Relaxed point defects in Ho3ONSe2 (C2/m)

Each is one defect in a periodic cell, named by the atoms that it adds and removes. Nearby atoms may have rearranged, and its site needn't be the most stable one. Unless it was free, the lattice is the bulk crystal's, which may come from another functional.

One interstitial Fe atom (FeHo24N8O8Se16, charge +4, atomic moments summing to 3.7 μB), loosely relaxed in HSE06:
57
Lattice="-7.7005 5.7979 0.0339 -1.3624 3.8653 9.556 7.7005 9.6631 -0.0339" pbc="T T T"
Ho -1.695 5.944 0.377
Ho -1.734 13.32 0.374
Ho -1.678 1.924 0.473
Ho -1.665 9.646 0.479
O 0.488 1.898 1.22
O 0.329 5.684 1.252
O 0.43 9.641 1.301
O 0.292 13.618 1.258
Se -4.457 5.77 1.408
Se 3.169 7.705 1.374
Se -4.504 9.618 1.376
Se 3.079 11.612 1.404
N -1.647 7.711 1.729
N -1.691 11.564 1.724
N -1.626 3.323 2.419
Ho 0.661 3.888 2.399
Ho 0.427 7.703 2.41
N 6.045 10.188 2.384
Ho 0.378 11.572 2.416
Ho 0.611 15.426 2.375
Ho -3.285 7.737 3.055
Ho -3.371 11.553 3.083
Ho 3.955 9.613 3.189
Ho -3.701 3.887 3.253
Fe 6.345 11.584 3.469
Se 1.448 5.753 4.424
Se 1.321 9.67 4.483
Se 1.381 13.536 4.49
Se -6.779 7.695 4.613
Se -2.763 9.623 5.044
Se -2.715 13.527 4.998
Se -2.797 5.792 5.063
Se 4.712 11.579 5.17
Ho 2.079 7.703 6.391
Ho -5.607 9.661 6.48
Ho 2.021 11.58 6.48
Ho 2.125 15.421 6.507
Ho -1.721 7.73 7.044
Ho -1.712 11.601 7.035
Ho -1.691 3.872 7.096
Ho -1.657 15.378 7.052
N 0.375 7.726 7.678
N 0.419 15.42 7.746
N -7.305 9.641 7.767
N 0.361 11.58 7.753
Se 3.278 9.621 8.04
Se -4.419 11.599 8.095
O -1.731 5.784 8.218
Se -4.398 7.725 8.221
O -1.734 9.677 8.183
O -1.712 13.512 8.208
Se 3.318 13.495 8.207
O -1.72 17.32 8.173
Ho 0.406 5.805 8.932
Ho 0.371 9.629 8.941
Ho 0.379 13.506 9.014
Ho 0.361 17.363 8.967

One interstitial Fe atom (FeHo24N8O8Se16, charge +3, atomic moments summing to 4.6 μB), loosely relaxed in HSE06:
57
Lattice="-7.7005 5.7979 0.0339 -1.3624 3.8653 9.556 7.7005 9.6631 -0.0339" pbc="T T T"
Ho -1.721 13.382 0.442
Ho -1.682 1.924 0.508
Ho -1.684 5.869 0.462
Ho -1.676 9.644 0.498
O 0.487 1.907 1.237
O 0.374 5.735 1.261
O 0.422 9.639 1.3
O 0.334 13.571 1.256
Se -4.481 5.788 1.395
Se 3.159 7.694 1.375
Se -4.502 9.628 1.385
Se 3.084 11.602 1.398
N -1.689 11.575 1.746
N -1.655 7.699 1.753
N -1.624 3.468 2.298
N 6.051 10.066 2.274
Ho 0.626 3.912 2.395
Ho 0.432 7.714 2.423
Ho 0.396 11.566 2.423
Ho 0.578 15.396 2.377
Ho -3.31 7.736 3.063
Ho -3.372 11.555 3.096
Ho -3.629 3.903 3.196
Ho 4.044 9.602 3.15
Fe 6.361 11.595 3.371
Se 1.434 5.765 4.436
Se 1.338 9.656 4.483
Se 1.384 13.526 4.473
Se -6.742 7.7 4.576
Se -2.732 13.513 5.037
Se -2.817 5.804 5.079
Se -2.759 9.623 5.056
Se 4.739 11.585 5.134
Ho 2.081 7.701 6.411
Ho -5.628 9.66 6.479
Ho 2.017 11.583 6.466
Ho 2.095 15.419 6.48
Ho -1.717 3.872 7.1
Ho -1.732 7.723 7.064
Ho -1.74 11.586 7.065
Ho -1.696 15.389 7.069
N 0.369 7.723 7.693
N 0.347 11.578 7.744
N 0.39 15.42 7.736
N -7.325 9.639 7.764
Se 3.264 9.64 8.066
Se -4.435 11.577 8.122
O -1.737 5.782 8.224
Se -4.43 7.719 8.189
O -1.75 9.657 8.219
O -1.731 13.509 8.222
Se 3.287 13.501 8.181
O -1.742 17.335 8.194
Ho 0.395 5.798 8.947
Ho 0.371 9.638 8.949
Ho 0.37 13.507 9.008
Ho 0.359 17.357 8.965

One interstitial Fe atom (FeHo24N8O8Se16, charge +2, atomic moments summing to 3.8 μB), loosely relaxed in HSE06:
57
Lattice="-7.7005 5.7979 0.0339 -1.3624 3.8653 9.556 7.7005 9.6631 -0.0339" pbc="T T T"
Ho -1.685 1.924 0.46
Ho -1.673 5.787 0.543
Ho -1.682 9.645 0.523
Ho -1.706 13.462 0.521
O 0.48 1.912 1.238
O 0.414 5.761 1.279
O 0.417 9.641 1.307
O 0.369 13.558 1.281
Se -4.495 5.777 1.404
Se 3.15 7.699 1.385
Se -4.497 9.634 1.399
Se 3.086 11.594 1.394
N -1.657 7.683 1.778
N -1.685 11.596 1.77
N -1.623 3.603 2.124
N 6.038 9.946 2.122
Ho 0.616 3.909 2.394
Ho 0.434 7.72 2.437
Ho 0.406 11.571 2.435
Ho 0.567 15.406 2.396
Ho -3.332 7.716 3.071
Ho 4.095 9.608 3.131
Ho -3.375 11.569 3.109
Ho -3.56 3.878 3.172
Fe 6.335 11.591 3.207
Se 1.435 5.775 4.451
Se 1.334 9.656 4.49
Se 1.378 13.518 4.474
Se -6.683 7.711 4.565
Se -2.817 5.797 5.085
Se -2.753 9.62 5.058
Se 4.785 11.574 5.129
Se -2.75 13.512 5.069
Ho 2.091 7.71 6.432
Ho -5.636 9.649 6.474
Ho 2.022 11.582 6.461
Ho 2.063 15.428 6.459
Ho -1.726 3.851 7.094
Ho -1.73 7.723 7.07
Ho -1.759 11.576 7.094
Ho -1.731 15.412 7.1
N 0.369 7.72 7.706
N 0.339 11.577 7.744
N 0.366 15.429 7.74
N -7.333 9.632 7.762
Se 3.254 9.66 8.097
Se -4.446 11.562 8.14
Se 3.268 13.506 8.149
O -1.731 5.776 8.207
Se -4.439 7.712 8.159
O -1.757 9.639 8.249
O -1.744 13.507 8.241
O -1.752 17.354 8.241
Ho 0.393 5.787 8.954
Ho 0.373 9.641 8.959
Ho 0.364 13.509 9.004
Ho 0.36 17.361 8.979

One interstitial Fe atom (FeHo24N8O8Se16, charge +1, atomic moments summing to 2.8 μB), relaxed in HSE06:
57
Lattice="-7.7005 5.7979 0.0339 -1.3624 3.8653 9.556 7.7005 9.6631 -0.0339" pbc="T T T"
Ho -1.69 1.917 0.487
Ho -1.689 9.649 0.538
Ho -1.672 5.742 0.573
Ho -1.692 13.532 0.573
O 0.477 1.915 1.262
O 0.424 5.778 1.286
O 0.413 9.644 1.304
O 0.404 13.524 1.286
Se -4.51 5.775 1.41
Se 3.14 7.711 1.397
Se -4.514 9.639 1.418
Se 3.103 11.583 1.396
N -1.667 7.687 1.793
N -1.684 11.602 1.791
N 6.046 9.814 1.948
N -1.641 3.694 1.98
Ho 0.556 3.881 2.408
Ho 0.432 7.717 2.437
Ho 0.413 11.573 2.438
Ho 0.538 15.41 2.402
Ho -3.492 3.86 3.149
Ho -3.347 7.711 3.076
Ho 4.198 9.634 3.112
Ho -3.38 11.586 3.107
Fe 6.376 11.583 3.23
Se 1.428 5.783 4.458
Se 1.347 9.644 4.487
Se 1.389 13.512 4.47
Se -6.653 7.706 4.553
Se -2.789 5.791 5.078
Se -2.767 9.633 5.065
Se 4.809 11.577 5.122
Se -2.735 13.515 5.08
Ho 2.083 7.712 6.442
Ho 2.045 15.431 6.449
Ho -5.649 9.647 6.469
Ho 2.025 11.577 6.453
Ho -1.737 3.853 7.102
Ho -1.735 7.719 7.081
Ho -1.768 11.571 7.11
Ho -1.752 15.427 7.119
N 0.365 7.72 7.718
N 0.333 11.574 7.742
N 0.351 15.431 7.741
N -7.34 9.637 7.764
Se -4.454 7.712 8.134
Se 3.242 9.662 8.11
Se -4.454 11.562 8.144
Se 3.247 13.511 8.123
O -1.729 5.778 8.212
O -1.755 13.506 8.249
O -1.76 9.629 8.256
O -1.758 17.373 8.255
Ho 0.387 5.786 8.967
Ho 0.369 9.643 8.976
Ho 0.36 13.508 9.002
Ho 0.362 17.365 8.983

One interstitial Fe atom (FeHo24N8O8Se16, atomic moments summing to 2.2 μB), relaxed in HSE06:
57
Lattice="-7.7005 5.7979 0.0339 -1.3624 3.8653 9.556 7.7005 9.6631 -0.0339" pbc="T T T"
Ho -1.707 1.934 0.544
Ho -1.698 5.797 0.532
Ho -1.717 9.648 0.57
Ho -1.712 13.542 0.576
O 0.429 1.983 1.232
O 0.407 5.804 1.292
O 0.393 9.646 1.345
O 0.417 13.504 1.287
Se -4.508 5.792 1.394
Se 3.105 7.711 1.411
Se 3.118 11.62 1.431
Se -4.582 9.653 1.45
N -1.689 3.863 1.794
N -1.702 7.717 1.822
N 6.039 9.68 1.842
N -1.705 11.603 1.816
Ho 0.536 15.482 2.265
Ho 0.411 3.869 2.424
Ho 0.392 11.596 2.44
Ho 0.396 7.715 2.461
Ho -3.363 3.855 3.094
Ho -3.4 7.713 3.099
Ho 4.226 9.68 3.052
Ho -3.402 11.601 3.113
Se 1.405 5.798 4.467
Se -6.546 7.674 4.518
Se 1.396 9.672 4.474
Se 1.13 13.573 4.508
Fe -0.919 15.449 4.595
Se 5.043 11.556 5.018
Se -2.803 5.783 5.072
Se -2.771 9.65 5.064
Se -2.666 13.573 5.052
Ho 2.057 7.748 6.435
Ho -5.66 9.641 6.457
Ho 2.034 11.602 6.455
Ho 1.858 15.448 6.484
Ho -1.752 3.869 7.1
Ho -1.777 7.722 7.082
Ho -1.74 11.589 7.101
Ho -1.766 15.458 7.291
N 0.337 7.731 7.697
N -7.349 9.676 7.748
N 0.35 11.574 7.736
N 0.317 15.446 7.955
Se -4.488 7.711 8.111
Se 3.194 9.669 8.128
Se -4.469 11.593 8.107
Se 3.215 13.539 8.094
O -1.767 5.799 8.226
O -1.763 9.648 8.233
O -1.76 13.446 8.301
O -1.768 17.462 8.287
Ho 0.366 5.819 8.943
Ho 0.353 9.65 8.984
Ho 0.368 17.413 9.034
Ho 0.355 13.488 9.076

One interstitial Fe atom (FeHo24N8O8Se16, charge -2, atomic moments summing to 3.4 μB), relaxed in HSE06:
57
Lattice="-7.7005 5.7979 0.0339 -1.3624 3.8653 9.556 7.7005 9.6631 -0.0339" pbc="T T T"
Ho -1.74 1.96 0.487
Ho -1.731 5.799 0.547
Ho -1.732 13.527 0.522
Ho -1.724 9.646 0.575
O 0.388 2.008 1.238
O 0.391 5.817 1.292
O 0.383 13.501 1.309
Se -4.57 5.802 1.42
Se 3.103 7.717 1.428
O 0.389 9.634 1.354
Se -4.599 9.669 1.43
Se 3.125 11.594 1.439
N 6.001 9.685 1.621
N -1.719 3.883 1.791
N -1.72 7.722 1.827
N -1.711 11.589 1.821
Ho 0.404 15.493 2.322
Ho 0.38 3.87 2.424
Ho 0.394 11.599 2.44
Ho 0.374 7.714 2.472
Ho 4.374 9.679 3.044
Ho -3.411 3.855 3.127
Ho -3.439 7.721 3.122
Ho -3.41 11.596 3.112
Se -6.293 7.783 4.444
Se 1.408 13.47 4.434
Se 1.371 5.797 4.474
Se 1.398 9.652 4.474
Fe -0.862 15.34 4.773
Se -2.686 5.804 5.036
Se 5.001 11.58 5.04
Se -2.69 9.667 5.055
Se -2.753 13.499 5.094
Ho 2.065 7.738 6.427
Ho 2.076 11.595 6.439
Ho 1.712 15.451 6.43
Ho -5.647 9.655 6.461
Ho -1.753 3.872 7.085
Ho -1.769 7.729 7.076
Ho -1.736 11.59 7.108
Ho -1.751 15.468 7.323
N 0.338 7.73 7.703
N -7.351 9.685 7.743
N 0.357 11.565 7.729
Se 3.185 13.573 8.04
N 0.298 15.454 8.046
Se -4.508 7.702 8.08
Se 3.191 9.654 8.136
Se -4.473 11.59 8.133
O -1.767 5.81 8.208
O -1.773 9.643 8.244
O -1.755 13.427 8.315
O -1.763 17.489 8.283
Ho 0.351 5.813 8.966
Ho 0.35 9.654 8.985
Ho 0.364 13.48 9.093
Ho 0.359 17.437 9.076

One interstitial Fe atom (FeHo24N8O8Se16, charge -4), relaxed in HSE06:
57
Lattice="-7.7005 5.7979 0.0339 -1.3624 3.8653 9.556 7.7005 9.6631 -0.0339" pbc="T T T"
Ho -1.681 1.921 0.49
Ho -1.719 9.658 0.508
Ho -1.696 5.698 0.554
Ho -1.703 13.602 0.553
O 0.537 1.921 1.122
O 0.39 5.779 1.255
O 0.367 9.644 1.261
Se 3.011 11.59 1.322
O 0.365 13.556 1.272
Se -4.55 5.745 1.425
Se 3.119 7.757 1.381
Se -4.564 9.657 1.439
N -1.699 7.691 1.802
N -1.713 11.619 1.796
N -1.662 3.684 1.883
N 6.032 9.834 1.857
Ho 0.403 7.703 2.413
Ho 0.394 11.618 2.419
Ho 0.426 3.762 2.487
Ho 0.429 15.53 2.481
Ho -3.409 7.685 3.05
Ho 4.257 9.787 3.14
Ho -3.424 11.632 3.077
Ho -3.441 3.725 3.175
Fe 6.175 11.586 3.311
Se 1.308 5.806 4.431
Se 1.231 9.645 4.466
Se 1.235 13.494 4.462
Se -6.812 7.713 4.571
Se -2.816 9.65 5.039
Se -2.855 5.821 5.061
Se -2.797 13.498 5.078
Se 4.719 11.591 5.21
Ho 2.079 7.716 6.399
Ho -5.686 9.603 6.395
Ho 2.046 11.602 6.419
Ho 2.005 15.473 6.374
Ho -1.756 3.842 7.002
Ho -1.777 15.476 7.032
Ho -1.759 7.705 7.058
Ho -1.783 11.584 7.101
N 0.347 7.738 7.688
N -7.37 9.621 7.73
N 0.306 11.58 7.739
N 0.305 15.453 7.712
O -1.727 5.78 8.129
Se -4.449 7.715 8.13
Se 3.235 9.654 8.134
Se -4.447 11.552 8.125
Se 3.244 13.539 8.117
O -1.774 9.618 8.226
O -1.782 13.525 8.215
O -1.772 17.395 8.239
Ho 0.39 5.768 8.892
Ho 0.346 9.648 8.962
Ho 0.335 13.544 8.964
Ho 0.33 17.38 8.973

One interstitial Fe atom (FeHo24N8O8Se16, charge -3, atomic moments summing to 1.6 μB), relaxed in HSE06:
57
Lattice="-7.7005 5.7979 0.0339 -1.3624 3.8653 9.556 7.7005 9.6631 -0.0339" pbc="T T T"
Ho -1.727 1.925 0.458
Ho -1.71 5.734 0.536
Ho -1.728 9.653 0.517
Ho -1.718 13.561 0.534
O 0.448 1.923 1.224
O 0.388 5.803 1.247
O 0.367 9.646 1.268
Se 3.036 11.586 1.332
O 0.37 13.524 1.253
Se -4.558 5.765 1.4
Se 3.108 7.746 1.373
Se -4.568 9.66 1.411
N -1.717 7.696 1.814
N -1.719 11.61 1.802
N -1.665 3.727 1.897
N 6.026 9.789 1.858
Ho 0.387 7.72 2.427
Ho 0.389 11.592 2.424
Ho 0.472 15.42 2.439
Ho 0.475 3.887 2.45
Ho -3.48 3.78 3.143
Ho -3.426 7.701 3.077
Ho 4.215 9.727 3.101
Ho -3.429 11.626 3.092
Fe 6.302 11.589 3.227
Se 1.294 5.809 4.441
Se 1.268 13.504 4.445
Se -6.707 7.713 4.526
Se 1.25 9.64 4.461
Se -2.843 5.808 5.072
Se -2.808 9.653 5.054
Se -2.774 13.516 5.071
Se 4.778 11.581 5.165
Ho 2.068 7.705 6.416
Ho -5.688 9.62 6.421
Ho 2.024 11.598 6.413
Ho 2.02 15.469 6.387
Ho -1.756 3.854 7.048
Ho -1.765 7.712 7.068
Ho -1.795 11.587 7.099
Ho -1.777 15.448 7.064
N 0.335 7.729 7.71
N 0.303 11.588 7.722
N 0.308 15.44 7.708
N -7.377 9.638 7.76
Se -4.452 7.719 8.137
Se 3.23 9.66 8.127
Se -4.458 11.557 8.143
Se 3.242 13.521 8.106
O -1.745 5.789 8.177
O -1.779 9.629 8.223
O -1.784 13.517 8.229
O -1.775 17.379 8.23
Ho 0.357 5.779 8.947
Ho 0.343 9.662 8.948
Ho 0.333 13.533 8.97
Ho 0.338 17.363 8.956
